Relaxed point defects in Mg2InSbN4 (Pmn21)

Each is one defect in a periodic cell, named by the atoms that it adds and removes. Nearby atoms may have rearranged, and its site needn't be the most stable one. Unless it was free, the lattice is the bulk crystal's, which may come from another functional.

N in place of one Mg atom (In8Mg15N33Sb8, charge -2, atomic moments summing to 0.6 μB), loosely relaxed in r2SCAN:
64
Lattice="6.8313 5.9434 -5.4865 6.8313 -5.9434 -5.4865 -6.8313 5.9434 -5.4865" pbc="T T T"
Mg 5.14 4.984 -13.694
Sb 3.448 7.91 -13.716
N 3.418 3.926 -13.16
N 6.809 4.027 -12.959
N 5.049 6.944 -13.03
N 1.935 0.766 -11.294
Mg 5.126 0.974 -11.028
N 2.999 1.09 -11.047
Sb 6.816 3.968 -10.974
Mg 5.164 6.946 -10.955
Mg 8.51 1.017 -10.94
Mg 12.014 1.021 -10.925
In 3.427 3.925 -10.924
Sb -0.014 4.038 -10.934
Mg 1.721 6.953 -10.949
Sb 0.041 9.913 -10.939
N 6.766 2.052 -10.377
N -0.012 7.967 -10.429
N -0.154 2.211 -10.279
N 1.626 4.997 -10.291
N 5.26 4.998 -10.271
N 10.234 1.891 -10.224
N 3.458 7.801 -10.217
Sb 3.403 2.017 -8.297
In 0.029 7.962 -8.27
Mg 8.543 -0.959 -8.195
Mg 5.127 -0.942 -8.204
In 0.071 2.005 -8.18
In 6.826 2.005 -8.184
Mg -1.708 4.984 -8.227
Mg 1.744 4.985 -8.199
Mg 5.145 4.98 -8.18
Sb 3.438 7.918 -8.229
Mg 1.733 -0.955 -8.09
N 3.471 -2.065 -7.621
N 5.043 1.017 -7.561
N -3.392 3.886 -7.639
N 3.439 3.953 -7.61
N -1.791 6.97 -7.608
N 6.839 -1.867 -7.457
N 8.656 1.015 -7.55
N 0.011 4.097 -7.49
N 6.869 4.056 -7.464
N 1.813 6.969 -7.543
N 5.049 6.956 -7.528
N 1.829 1.03 -7.406
In 3.46 -2.009 -5.464
Mg 5.13 1.027 -5.521
Sb 0.001 4.03 -5.499
In 3.446 4.063 -5.494
In -3.402 3.915 -5.447
Mg 1.735 1.03 -5.219
N 1.631 -1.078 -4.861
N -0.053 2.143 -4.915
N 5.192 -0.903 -4.816
N 3.541 2.054 -4.843
N -1.626 4.993 -4.819
N 1.599 5.004 -4.789
N 5.281 4.999 -4.793
N -5.176 4.574 -4.563
Sb 3.462 2.034 -2.867
Mg 1.73 -1.009 -2.776
N 1.802 0.993 -2.847
In -0.003 2.046 -2.711

N in place of one In atom (In7Mg16N33Sb8, charge +2), loosely relaxed in r2SCAN:
64
Lattice="6.8313 5.9434 -5.4865 6.8313 -5.9434 -5.4865 -6.8313 5.9434 -5.4865" pbc="T T T"
Mg 5.111 4.968 -13.72
N 3.401 3.816 -13.232
N 6.796 4.015 -12.992
N 4.896 6.839 -13.036
In 3.461 4.004 -11.084
Mg 5.17 0.96 -11.031
Mg 8.502 0.986 -10.959
Sb 6.81 3.98 -10.999
Mg 5.087 6.907 -11.029
Mg 1.708 6.975 -11.01
Mg 1.784 0.942 -10.911
Mg 11.831 0.91 -10.867
Sb 0.035 4.112 -10.894
N 6.81 2.067 -10.413
N -0.025 8.001 -10.44
N 3.462 1.949 -10.308
N 1.685 5.011 -10.315
N 5.215 4.954 -10.291
N 10.21 1.928 -10.246
N 3.413 7.849 -10.212
N 0.366 2.25 -9.709
N 0.631 2.439 -8.408
Mg 1.61 -0.999 -8.264
Mg 5.115 -1.031 -8.258
Sb 3.48 2.096 -8.346
Mg -1.758 4.847 -8.255
Mg 1.857 5.036 -8.263
In -0.025 7.938 -8.262
Mg 8.529 -1.022 -8.241
Sb 10.233 1.898 -8.229
In 6.803 1.997 -8.249
Mg 5.153 5.013 -8.212
Sb 3.393 7.935 -8.225
N 1.436 1.526 -7.775
N 0.183 3.578 -7.786
N 3.374 -2.009 -7.686
N -3.445 3.842 -7.673
N 4.92 0.952 -7.603
N 8.542 0.954 -7.617
N 3.463 3.929 -7.637
N -1.799 6.846 -7.626
N 1.778 6.946 -7.558
N 6.829 4.03 -7.526
N 5.009 6.975 -7.465
N 6.825 -1.972 -7.398
In 3.387 -1.999 -5.502
Mg 1.61 1.026 -5.528
Mg 5.092 0.992 -5.494
Sb 0.046 3.818 -5.531
In -3.428 3.91 -5.515
Sb 6.84 3.971 -5.533
In 3.45 3.912 -5.449
N -1.541 4.885 -4.964
N 1.599 -0.94 -4.908
N -0.05 1.986 -4.855
N 1.589 4.893 -4.912
N 5.199 -0.983 -4.817
N 3.352 1.858 -4.794
N -5.216 4.944 -4.827
N 5.238 4.923 -4.832
Mg 1.709 -1.004 -2.774
Sb 3.396 1.887 -2.781
In -0.012 1.946 -2.699
N 1.78 0.955 -2.022

N in place of one In atom (In7Mg16N33Sb8, charge -2), loosely relaxed in r2SCAN:
64
Lattice="6.8313 5.9434 -5.4865 6.8313 -5.9434 -5.4865 -6.8313 5.9434 -5.4865" pbc="T T T"
Mg 5.119 4.855 -13.743
Sb 3.446 7.819 -13.713
N 3.39 3.909 -13.13
N 6.828 3.985 -13.027
Mg 1.657 1.004 -10.964
Mg 5.082 0.976 -10.969
Mg 8.492 0.99 -10.983
Mg 11.879 1.018 -11.034
Sb 6.806 3.978 -11.028
Mg 1.653 6.942 -11.014
N -0.065 2.047 -10.919
In 3.344 3.942 -10.949
Mg 5.19 6.965 -10.704
N 6.781 2.074 -10.448
N 5.18 4.952 -10.369
N -0.034 8.033 -10.412
N 10.173 1.933 -10.276
N 1.563 4.975 -10.314
N 3.386 7.851 -10.298
N 3.376 1.91 -10.235
In 6.83 2.034 -8.264
Mg 5.072 4.923 -8.254
Sb 3.367 7.891 -8.282
Mg 1.737 -1.01 -8.229
Mg 5.076 -0.945 -8.224
Mg 8.5 -0.933 -8.232
Sb 3.401 1.923 -8.216
Mg -1.749 4.917 -8.224
Mg 1.643 4.9 -8.219
In -0.029 7.87 -8.242
N -0.002 1.493 -8.062
N 3.41 -2.109 -7.67
N -3.485 3.863 -7.712
N 3.39 3.868 -7.678
N 4.954 6.874 -7.674
N 5.09 1.044 -7.602
N 8.546 1.032 -7.596
N -1.84 6.933 -7.571
N 1.777 6.91 -7.598
N 6.797 -1.782 -7.527
N -0.734 0.844 -7.482
N 6.789 4.079 -7.502
N 2.109 0.769 -7.39
N -0.054 4.184 -7.446
In -3.438 3.961 -5.551
In 3.369 -1.979 -5.48
Sb 6.776 -1.948 -5.526
Mg 5.095 1.008 -5.523
Sb -0.036 4.004 -5.516
In 3.363 3.98 -5.506
Sb 6.799 4.008 -5.508
Mg 1.697 1.018 -5.431
N 1.544 -0.985 -4.818
N 5.169 -0.954 -4.837
N 0.01 2.115 -4.791
N -5.243 4.957 -4.834
N -1.675 4.961 -4.806
N 1.593 4.979 -4.812
N 5.181 4.992 -4.821
N 3.423 1.96 -4.746
Sb 3.399 1.978 -2.758
Mg 1.684 -0.989 -2.747
In -0.02 2.052 -2.525
N 1.826 0.969 -2.11

N in place of one In atom (In7Mg16N33Sb8, charge +3, atomic moments summing to 0.6 μB), loosely relaxed in r2SCAN:
64
Lattice="6.8313 5.9434 -5.4865 6.8313 -5.9434 -5.4865 -6.8313 5.9434 -5.4865" pbc="T T T"
Mg 5.123 4.889 -13.746
N 3.403 3.83 -13.216
N 6.812 4.016 -12.991
N 4.764 6.781 -12.977
In 3.45 3.981 -11.064
Mg 5.175 0.966 -11.026
Mg 8.504 0.983 -10.976
Sb 6.823 3.977 -10.998
Mg 1.7 6.972 -10.99
Mg 1.781 0.946 -10.909
Mg 11.823 0.892 -10.946
Sb 0.032 4.109 -10.891
Mg 5.101 6.915 -10.925
N 6.826 2.065 -10.403
N -0.026 8.004 -10.445
N 3.462 1.936 -10.298
N 10.238 1.932 -10.264
N 5.215 4.947 -10.311
N 1.682 5.006 -10.311
N 3.406 7.855 -10.229
N 0.355 2.239 -9.702
N 0.61 2.422 -8.397
Mg 1.623 -1.001 -8.27
Mg 5.121 -1.031 -8.261
Sb 10.137 1.977 -8.279
Sb 3.475 2.085 -8.339
Mg -1.742 4.878 -8.256
Mg 1.855 5.028 -8.261
In -0.018 7.937 -8.267
Mg 8.529 -1.037 -8.243
In 6.783 1.994 -8.243
Mg 5.155 4.995 -8.225
Sb 3.39 7.934 -8.24
N 1.426 1.513 -7.766
N 0.167 3.564 -7.778
N 3.381 -2.014 -7.702
N -3.424 3.863 -7.664
N 4.92 0.945 -7.595
N 8.565 0.947 -7.605
N 3.462 3.921 -7.641
N -1.795 6.864 -7.619
N 1.782 6.944 -7.567
N 6.841 4.025 -7.531
N 5.011 6.966 -7.515
N 6.825 -1.967 -7.396
In 3.398 -1.973 -5.529
Mg 1.624 1.026 -5.515
Mg 5.092 0.995 -5.488
Sb 0.057 3.834 -5.523
In -3.423 3.928 -5.492
In 3.457 3.91 -5.459
Sb 6.848 3.971 -5.537
N -1.534 4.891 -4.965
N 1.608 -0.943 -4.902
N -0.037 1.997 -4.862
N 1.605 4.902 -4.908
N 5.199 -0.981 -4.815
N 3.359 1.868 -4.786
N -5.214 4.948 -4.833
N 5.245 4.937 -4.837
Mg 1.709 -0.982 -2.773
Sb 3.4 1.9 -2.776
In -0.002 1.956 -2.7
N 1.785 0.97 -2.019

N in place of one In atom (In7Mg16N33Sb8, charge +1, atomic moments summing to 0.7 μB), loosely relaxed in r2SCAN:
64
Lattice="6.8313 5.9434 -5.4865 6.8313 -5.9434 -5.4865 -6.8313 5.9434 -5.4865" pbc="T T T"
Mg 5.105 4.961 -13.715
N 3.401 3.813 -13.228
N 6.8 4.017 -12.991
N 4.877 6.827 -13.025
In 3.464 3.998 -11.069
Mg 5.161 0.964 -11.026
Mg 8.517 0.979 -10.961
Sb 6.821 3.986 -10.996
Mg 5.088 6.908 -11.025
Mg 1.712 6.967 -11.006
Mg 1.755 0.977 -10.894
Sb 0.056 4.055 -10.888
Mg 11.948 0.989 -10.76
N 6.82 2.069 -10.422
N -0.018 8.007 -10.437
N 3.462 1.95 -10.307
N 1.691 5.01 -10.32
N 5.228 4.958 -10.284
N 10.218 1.926 -10.241
N 3.417 7.853 -10.198
N 0.196 2.18 -9.751
N 0.529 2.362 -8.416
Mg 5.123 -1.022 -8.254
Mg 1.598 -0.948 -8.261
In 6.79 1.999 -8.252
Sb 3.437 2.083 -8.329
Mg -1.724 4.82 -8.265
Mg 1.835 4.999 -8.261
In -0.013 7.936 -8.258
Mg 8.522 -1.024 -8.25
Sb 10.226 1.9 -8.223
Mg 5.156 5.025 -8.195
Sb 3.409 7.935 -8.205
N 1.418 1.464 -7.819
N 0.192 3.6 -7.805
N 3.367 -2 -7.684
N -3.439 3.845 -7.667
N 4.934 0.962 -7.611
N 8.534 0.958 -7.618
N 3.479 3.938 -7.647
N -1.793 6.84 -7.632
N 1.787 6.935 -7.563
N 6.837 4.036 -7.523
N 6.828 -1.962 -7.409
N 5.031 6.993 -7.422
Mg 1.613 1.031 -5.555
Sb 0.03 3.813 -5.585
In 3.407 -1.995 -5.497
Mg 5.104 0.985 -5.504
In -3.425 3.921 -5.502
In 3.451 3.934 -5.467
Sb 6.84 3.979 -5.529
N -1.542 4.89 -4.954
N 1.612 -0.935 -4.905
N -0.046 1.987 -4.869
N 1.575 4.885 -4.923
N 5.224 -0.986 -4.832
N 3.359 1.866 -4.805
N 5.241 4.939 -4.827
N -5.216 4.956 -4.832
Mg 1.717 -0.998 -2.767
Sb 3.401 1.886 -2.788
In -0.006 1.962 -2.714
N 1.783 0.961 -2.025

N in place of one In atom (In7Mg16N33Sb8, charge -1, atomic moments summing to 0.7 μB), loosely relaxed in r2SCAN:
64
Lattice="6.8313 5.9434 -5.4865 6.8313 -5.9434 -5.4865 -6.8313 5.9434 -5.4865" pbc="T T T"
Mg 5.149 4.793 -13.758
N 3.409 3.905 -13.133
N 6.847 3.979 -13.013
Mg 11.903 1 -11.053
Mg 1.666 1.005 -10.952
Mg 5.091 0.976 -10.968
Mg 8.486 0.963 -11.011
Sb 6.825 3.966 -11.015
Mg 1.672 6.936 -10.989
N -0.059 2.046 -10.923
In 3.36 3.935 -10.947
Mg 5.22 6.948 -10.633
N 6.805 2.06 -10.43
N 5.201 4.932 -10.354
N -0.019 8.026 -10.416
N 10.18 1.947 -10.31
N 1.579 4.973 -10.312
N 3.408 7.847 -10.305
N 3.386 1.906 -10.23
In 6.781 2.015 -8.258
Sb 10.152 2 -8.307
Sb 3.379 7.885 -8.287
Mg 1.721 -1.001 -8.238
Mg 5.093 -0.952 -8.238
Mg 8.522 -0.959 -8.24
Sb 3.365 1.919 -8.216
Mg -1.714 4.937 -8.224
Mg 1.655 4.888 -8.219
Mg 5.077 4.906 -8.247
In -0.014 7.869 -8.244
N -0.189 1.539 -8.042
N 3.412 -2.1 -7.696
N -3.467 3.9 -7.688
N 3.395 3.858 -7.672
N 4.969 6.87 -7.685
N 5.05 1.021 -7.586
N 8.569 1.02 -7.589
N -1.824 6.938 -7.569
N 1.789 6.904 -7.607
N 6.812 -1.768 -7.521
N -0.97 0.924 -7.469
N 6.805 4.053 -7.508
N 1.99 0.812 -7.428
N -0.044 4.155 -7.447
In 3.394 -1.928 -5.532
Sb 6.796 -1.95 -5.523
Mg 5.107 1.008 -5.509
In -3.425 3.967 -5.502
Sb -0.022 3.99 -5.512
In 3.371 3.966 -5.507
Sb 6.815 3.998 -5.513
Mg 1.689 1.023 -5.436
N 1.573 -0.995 -4.816
N 5.186 -0.959 -4.832
N 0.028 2.115 -4.767
N -5.236 4.953 -4.84
N -1.656 4.961 -4.814
N 1.605 4.974 -4.814
N 5.194 4.983 -4.826
N 3.427 1.946 -4.749
Sb 3.409 1.97 -2.761
Mg 1.672 -0.962 -2.748
In -0.001 2.062 -2.509
N 1.839 0.971 -2.096

Mg in place of one N atom (In8Mg17N31Sb8, charge +1), loosely relaxed in r2SCAN:
64
Lattice="6.8313 5.9434 -5.4865 6.8313 -5.9434 -5.4865 -6.8313 5.9434 -5.4865" pbc="T T T"
Mg 5.091 4.936 -13.756
N 3.405 3.804 -13.235
N 5.024 6.897 -13.077
N 6.766 4.005 -12.952
In 3.367 3.744 -11.137
Mg 1.671 0.895 -10.995
Mg 8.494 0.962 -10.954
Mg 11.885 0.953 -11.015
Sb 6.737 3.982 -10.953
Mg 1.578 6.94 -11.004
Mg 5.171 6.988 -10.995
Mg 5.064 0.913 -10.934
Sb -0.028 3.924 -10.908
Sb -0.007 9.867 -10.933
N -0.044 1.951 -10.631
N 6.766 2.052 -10.423
N 10.2 1.917 -10.253
N 1.656 4.926 -10.269
N -0.066 7.971 -10.339
N 3.355 1.835 -10.246
N 5.063 4.937 -10.233
N 3.347 7.723 -10.141
Mg 3.312 5.677 -9.258
In -0.074 2.139 -8.361
In 6.81 1.921 -8.252
Sb 3.336 1.978 -8.255
Mg -1.803 4.891 -8.25
Mg 8.508 -1.026 -8.184
Mg 1.626 -0.937 -8.174
Sb 10.23 1.904 -8.246
In -0.052 7.888 -8.172
Mg 5.082 -0.957 -8.126
Sb 3.335 8.032 -8.125
Mg 1.33 4.689 -8.041
Mg 5.272 4.839 -8.011
N 3.316 3.967 -7.721
N 3.336 -1.985 -7.555
N 1.718 1.042 -7.576
N 4.964 1.048 -7.563
N 8.612 0.955 -7.56
N -3.422 3.812 -7.619
N -1.847 6.845 -7.558
N 1.791 6.806 -7.615
N 4.896 6.863 -7.647
N 6.796 -1.881 -7.418
N 6.915 3.922 -7.44
Mg 1.602 1.033 -5.482
Mg 5.079 0.994 -5.493
In 3.336 3.96 -5.459
Sb -0.057 4.083 -5.502
In 3.346 -1.951 -5.381
In -3.432 3.887 -5.434
N -0.047 2.141 -4.856
N 5.188 4.926 -4.888
N 1.503 -0.961 -4.795
N 5.192 -0.968 -4.822
N 3.365 1.888 -4.812
N -5.234 4.885 -4.774
N -1.719 4.931 -4.685
N 1.609 4.987 -4.728
Sb 3.382 1.876 -2.821
Mg 1.707 -1.03 -2.709
In -0.047 2.016 -2.683
N 1.776 0.943 -2.108

Mg in place of one N atom (In8Mg17N31Sb8, charge +3), loosely relaxed in r2SCAN:
64
Lattice="6.8313 5.9434 -5.4865 6.8313 -5.9434 -5.4865 -6.8313 5.9434 -5.4865" pbc="T T T"
Mg 4.885 4.823 -13.603
N 5.153 6.907 -13.217
N 3.279 3.822 -13.131
N 6.832 4.178 -13.114
Mg 1.932 0.915 -11.171
Mg 11.731 0.916 -11.17
Sb 6.831 4.042 -11.075
Mg 5.128 1.081 -11.015
Mg 8.537 1.081 -11.015
In 3.352 3.981 -10.968
Mg 1.678 6.936 -11.008
Mg 5.096 6.95 -10.999
N 6.832 2.133 -10.492
N 1.567 4.97 -10.355
N 5.201 4.985 -10.421
N 0 8.031 -10.448
N 3.4 1.949 -10.28
N 10.264 1.95 -10.279
N 3.406 7.905 -10.321
Mg 0.003 0.03 -9.02
Sb 3.392 1.98 -8.296
In 6.831 1.985 -8.31
Sb 10.272 1.979 -8.294
Mg 5.116 4.926 -8.329
Mg -1.719 5.05 -8.282
Mg 1.72 5.049 -8.283
Sb 3.44 7.909 -8.324
In 0.001 7.985 -8.281
Mg 5.153 -0.954 -8.171
Mg 8.51 -0.954 -8.171
Mg 1.948 -1.122 -8.116
N 1.68 0.962 -7.733
N -3.378 3.894 -7.686
N 3.379 3.894 -7.685
N 5.056 6.9 -7.703
N 3.554 -2.121 -7.644
N 4.996 1.03 -7.601
N 8.667 1.03 -7.601
In 0.001 2.305 -7.604
N 6.832 4.034 -7.583
N -1.816 7.008 -7.615
N 1.818 7.007 -7.615
N 6.832 -1.927 -7.524
N 0 4.337 -7.408
Sb 6.831 3.947 -5.608
Sb 6.831 -2.105 -5.489
In 3.48 -1.962 -5.481
Mg 1.735 1.007 -5.512
Mg 5.154 0.992 -5.522
In -3.398 3.997 -5.51
In 3.398 3.999 -5.509
Sb 0 4.223 -5.397
N 0.001 2.193 -5.125
N 1.63 -0.958 -4.935
N 5.264 -0.972 -4.868
N 3.426 1.962 -4.835
N -5.31 5.041 -4.785
N 5.311 5.042 -4.784
N -1.666 5.081 -4.774
N 1.665 5.081 -4.774
In 0 2.029 -2.855
Mg 1.716 -1.017 -2.843
Sb 3.392 1.966 -2.839
N 1.777 0.956 -2.217

Mg in place of one N atom (In8Mg17N31Sb8, charge +5), loosely relaxed in r2SCAN:
64
Lattice="6.8313 5.9434 -5.4865 6.8313 -5.9434 -5.4865 -6.8313 5.9434 -5.4865" pbc="T T T"
Mg 6.832 5.919 -14.478
Mg 4.883 4.797 -13.588
N 5.161 6.889 -13.226
N 3.255 3.821 -13.122
N 6.831 4.161 -13.103
Mg 2.043 0.787 -11.19
Mg 11.621 0.788 -11.189
Sb 6.831 4.038 -11.069
Mg 5.137 1.099 -11.011
Mg 8.527 1.099 -11.011
In 3.407 3.945 -10.982
Mg 5.101 6.936 -10.99
Mg 1.734 7.033 -11.014
N 6.832 2.136 -10.48
N 5.202 4.982 -10.413
N 0 7.999 -10.447
N 3.377 1.944 -10.273
N 10.286 1.943 -10.273
N 1.63 5.006 -10.311
N 3.437 7.906 -10.303
Mg 5.092 -0.925 -8.257
Mg 8.571 -0.926 -8.257
Sb 3.377 1.972 -8.29
In 6.832 1.99 -8.309
Sb 10.286 1.97 -8.29
Mg 5.121 4.91 -8.329
Sb 3.449 7.908 -8.312
In 0.001 7.98 -8.274
Mg -1.731 5.051 -8.208
Mg 1.732 5.05 -8.208
Mg 1.948 -1.145 -8.101
N 1.673 0.946 -7.738
N -3.38 3.883 -7.689
N 3.382 3.885 -7.689
N 5.065 6.896 -7.688
N 3.576 -2.121 -7.636
N 6.832 -1.904 -7.588
N 4.992 1.021 -7.596
N 8.672 1.021 -7.596
N 6.832 4.027 -7.577
N -1.823 7.017 -7.605
N 1.825 7.017 -7.605
In 0.001 2.267 -7.538
N 0.001 4.308 -7.426
Sb 6.832 -1.578 -5.66
Sb 6.832 3.922 -5.609
In 3.425 -1.998 -5.496
Mg 1.732 0.993 -5.504
Mg 5.098 1.09 -5.528
In -3.391 3.974 -5.516
In 3.392 3.974 -5.517
Sb 0.001 4.229 -5.414
N 0 2.201 -5.107
N 1.63 -0.962 -4.927
N 5.202 -0.936 -4.825
N 3.394 1.963 -4.817
N -5.31 4.996 -4.768
N 5.312 4.997 -4.766
N -1.672 5.089 -4.817
N 1.673 5.089 -4.816
In 0 1.962 -2.872
Mg 1.712 -1.033 -2.842
Sb 3.383 1.962 -2.826
N 1.766 0.953 -2.202

Mg in place of one N atom (In8Mg17N31Sb8, charge -1), loosely relaxed in r2SCAN:
64
Lattice="6.8313 5.9434 -5.4865 6.8313 -5.9434 -5.4865 -6.8313 5.9434 -5.4865" pbc="T T T"
Mg 5.116 5.017 -13.7
N 3.476 3.829 -13.244
N 5.039 6.987 -13.087
N 6.862 4.256 -12.921
Mg 1.859 6.882 -11.077
Mg 1.713 1.022 -10.994
Mg 5.135 1.041 -11.027
Mg 8.52 1.026 -11.02
Mg 11.969 0.971 -10.996
Mg 5.145 6.933 -10.994
Sb 0.039 9.851 -10.977
Sb 6.882 4.063 -10.921
In 3.341 4.205 -10.924
N -0.015 2.078 -10.514
N 6.853 2.1 -10.481
N 10.236 1.899 -10.305
N 3.436 1.993 -10.327
N 5.332 5.021 -10.251
N 0.048 7.825 -10.327
N 3.452 7.881 -10.274
Mg -0.045 5.919 -9.077
In 0.003 2.023 -8.35
Mg 8.557 -1.08 -8.333
Mg 5.11 -1.034 -8.294
Sb 3.451 1.943 -8.328
In 6.824 1.937 -8.279
Sb 10.209 1.9 -8.295
Sb 3.391 7.857 -8.286
Mg 1.75 -0.905 -8.235
Mg 5.163 4.925 -8.21
Sb -3.383 7.847 -8.247
Mg -1.993 4.807 -8.119
In -0.021 8.266 -8.117
N 3.388 -2.1 -7.7
N 8.609 0.878 -7.652
N -1.68 6.866 -7.668
N 1.663 6.875 -7.731
N 6.805 -1.963 -7.617
N 5.03 0.917 -7.631
N 1.805 1.059 -7.609
N -3.576 3.767 -7.606
N 3.582 3.776 -7.565
N -0.013 4.141 -7.646
Mg 1.947 4.855 -7.598
N 4.991 6.89 -7.581
N 6.844 3.954 -7.496
Sb 6.878 -1.902 -5.58
Mg 5.058 0.951 -5.57
Sb -0.035 3.99 -5.568
In 3.433 -1.991 -5.51
Mg 1.708 1.008 -5.519
In 3.538 3.873 -5.377
In -3.446 3.968 -5.444
N 0.006 2.089 -4.98
N 1.658 4.952 -5.044
N -1.612 5.004 -4.904
N 1.685 -0.945 -4.814
N 3.417 1.853 -4.762
N 5.282 4.947 -4.806
N -5.222 4.976 -4.821
N 5.152 -0.972 -4.727
In -0.009 1.931 -2.766
Mg 1.675 -1.009 -2.732
N 1.822 0.946 -2.097

Mg in place of one N atom (In8Mg17N31Sb8, charge -3), loosely relaxed in r2SCAN:
64
Lattice="6.8313 5.9434 -5.4865 6.8313 -5.9434 -5.4865 -6.8313 5.9434 -5.4865" pbc="T T T"
Mg 5.126 4.999 -13.705
N 3.397 3.887 -13.225
N 5.086 6.994 -13.097
N 6.828 4.007 -13.042
Mg 1.917 7.126 -11.27
Mg 11.891 0.985 -11.059
Mg 1.701 1.067 -10.98
Sb 6.832 3.993 -11.029
Mg 5.197 6.955 -10.986
Sb -0.006 9.925 -10.964
Mg 8.47 0.992 -10.902
Mg 5.09 1.053 -10.928
In 3.275 4.261 -10.93
N -0.088 1.979 -10.59
N 6.814 2.091 -10.418
N 5.292 4.984 -10.359
N 10.199 1.879 -10.314
N 3.389 2.088 -10.251
N 3.502 7.986 -10.339
N 0.244 7.069 -10.224
Mg 1.207 5.55 -9.365
Mg 8.453 -1.059 -8.373
In 0.046 2.098 -8.412
Mg -1.639 4.939 -8.391
Mg 1.679 -0.948 -8.296
Sb 10.308 1.989 -8.339
Mg 5.124 4.948 -8.266
In -0.009 7.917 -8.302
Sb 3.389 7.878 -8.343
Mg 5.047 -0.989 -8.18
Sb 3.426 2.001 -8.247
In 6.804 2.073 -8.233
N 0.294 4.195 -8.193
Sb -3.38 7.873 -8.182
N 3.312 -2.107 -7.754
N 8.653 0.975 -7.786
N 6.737 -1.977 -7.665
N -3.374 3.892 -7.717
N 1.8 1.021 -7.586
N 5.036 1.01 -7.571
N 6.87 4.122 -7.557
N 1.828 6.837 -7.585
N 4.956 6.899 -7.636
N 3.58 3.816 -7.464
N -1.781 6.889 -7.521
Mg 1.869 4.793 -7.125
In 3.307 -2.065 -5.603
Sb 6.781 -1.977 -5.617
Sb -0.278 3.823 -5.564
Mg 5.201 0.84 -5.481
Mg 1.735 0.991 -5.472
In -3.41 4.121 -5.513
In 3.574 3.849 -5.255
N 1.555 4.854 -5.052
N 5.019 -1.13 -4.99
N 1.611 -0.995 -4.877
N -5.21 5.076 -4.869
N 0.063 1.949 -4.788
N 5.213 5.085 -4.791
N 3.506 1.803 -4.7
N -1.679 5.091 -4.704
Mg 1.748 -0.976 -2.784
In -0.001 1.906 -2.688
N 1.857 0.951 -2.06

Mg in place of one N atom (In8Mg17N31Sb8, charge +2, atomic moments summing to 0.6 μB), loosely relaxed in r2SCAN:
64
Lattice="6.8313 5.9434 -5.4865 6.8313 -5.9434 -5.4865 -6.8313 5.9434 -5.4865" pbc="T T T"
Mg 5.084 4.932 -13.751
N 3.382 3.826 -13.239
N 5.009 6.902 -13.072
N 6.765 4.017 -12.947
In 3.366 3.745 -11.137
Mg 1.665 0.907 -10.976
Mg 8.489 0.974 -10.96
Mg 11.897 0.967 -10.995
Sb -0.024 3.949 -10.952
Mg 1.573 6.94 -11
Mg 5.156 6.966 -10.998
Mg 5.07 0.924 -10.937
Sb 6.741 3.981 -10.948
Sb -0.01 9.869 -10.928
N -0.04 2.006 -10.512
N 6.767 2.054 -10.415
N 10.2 1.914 -10.254
N -0.067 7.972 -10.339
N 3.358 1.837 -10.246
N 1.635 4.915 -10.233
N 5.063 4.936 -10.234
N 3.349 7.717 -10.136
Mg 3.321 5.682 -9.269
Sb 10.211 1.907 -8.251
In -0.062 2.021 -8.309
Sb 3.358 1.983 -8.259
Mg 5.085 -0.96 -8.168
Mg 8.495 -1.026 -8.237
Mg 1.636 -0.948 -8.17
In 6.809 1.927 -8.245
Mg -1.865 4.949 -8.232
In -0.051 7.906 -8.175
Sb 3.347 8.036 -8.121
Mg 1.379 4.742 -8.004
Mg 5.278 4.848 -8.007
N 3.332 3.968 -7.721
N 3.355 -1.977 -7.559
N 8.607 0.935 -7.566
N 1.74 1.042 -7.567
N 4.968 1.028 -7.563
N -3.433 3.81 -7.62
N 1.797 6.825 -7.614
N -1.857 6.881 -7.551
N 4.916 6.879 -7.63
N 6.793 -1.9 -7.454
N 6.913 3.921 -7.432
Mg 1.623 1.011 -5.478
Mg 5.083 0.987 -5.483
Sb -0.071 4.022 -5.539
In 3.357 3.951 -5.468
In 3.352 -1.955 -5.38
In -3.456 3.876 -5.439
N -0.046 2.106 -4.893
N 5.189 4.936 -4.881
N 1.511 -0.967 -4.789
N 5.214 -0.984 -4.787
N 3.367 1.886 -4.804
N -5.238 4.894 -4.769
N 1.577 4.96 -4.81
N -1.703 4.911 -4.748
Sb 3.366 1.895 -2.815
Mg 1.695 -1.024 -2.702
In -0.049 2.001 -2.729
N 1.758 0.958 -2.093

Mg in place of one N atom (In8Mg17N31Sb8, charge +4, atomic moments summing to 0.6 μB), loosely relaxed in r2SCAN:
64
Lattice="6.8313 5.9434 -5.4865 6.8313 -5.9434 -5.4865 -6.8313 5.9434 -5.4865" pbc="T T T"
Mg 4.884 4.81 -13.595
N 5.16 6.9 -13.224
N 3.268 3.821 -13.127
N 6.832 4.17 -13.109
Mg 1.997 0.846 -11.184
Mg 11.667 0.846 -11.183
Sb 6.832 4.04 -11.072
Mg 5.133 1.09 -11.012
Mg 8.531 1.09 -11.012
In 3.38 3.966 -10.975
Mg 5.099 6.945 -10.994
Mg 1.7 6.98 -11.013
N 6.832 2.135 -10.485
N 5.202 4.985 -10.419
N 0 8.019 -10.445
N 3.391 1.948 -10.276
N 10.272 1.948 -10.276
N 1.602 4.993 -10.338
N 3.417 7.905 -10.314
Mg 0.001 0.002 -9.001
Sb 3.384 1.977 -8.293
In 6.832 1.988 -8.308
Sb 10.279 1.976 -8.292
Mg 5.118 4.919 -8.331
Sb 3.444 7.908 -8.32
In 0.001 7.982 -8.276
Mg 5.125 -0.94 -8.208
Mg 8.539 -0.94 -8.208
Mg -1.726 5.052 -8.249
Mg 1.728 5.052 -8.249
Mg 1.948 -1.134 -8.109
N 1.673 0.956 -7.737
N -3.379 3.89 -7.687
N 3.38 3.89 -7.686
N 5.061 6.899 -7.698
N 3.564 -2.122 -7.64
N 6.832 -1.914 -7.565
N 4.993 1.028 -7.6
N 8.671 1.028 -7.599
In 0.001 2.29 -7.564
N 6.832 4.031 -7.581
N -1.82 7.013 -7.609
N 1.822 7.012 -7.609
N 0.001 4.327 -7.417
Sb 6.831 -1.895 -5.557
Sb 6.832 3.936 -5.611
In 3.451 -1.977 -5.488
Mg 1.733 1.002 -5.508
Mg 5.133 1.037 -5.527
In -3.393 3.985 -5.512
In 3.394 3.986 -5.512
Sb 0 4.23 -5.405
N 0 2.199 -5.117
N 1.629 -0.959 -4.932
N 5.229 -0.949 -4.851
N 3.414 1.961 -4.828
N -5.312 5.02 -4.776
N 5.312 5.02 -4.775
N -1.669 5.085 -4.791
N 1.669 5.085 -4.79
In 0.001 2.001 -2.864
Mg 1.714 -1.024 -2.844
Sb 3.389 1.965 -2.834
N 1.772 0.956 -2.212
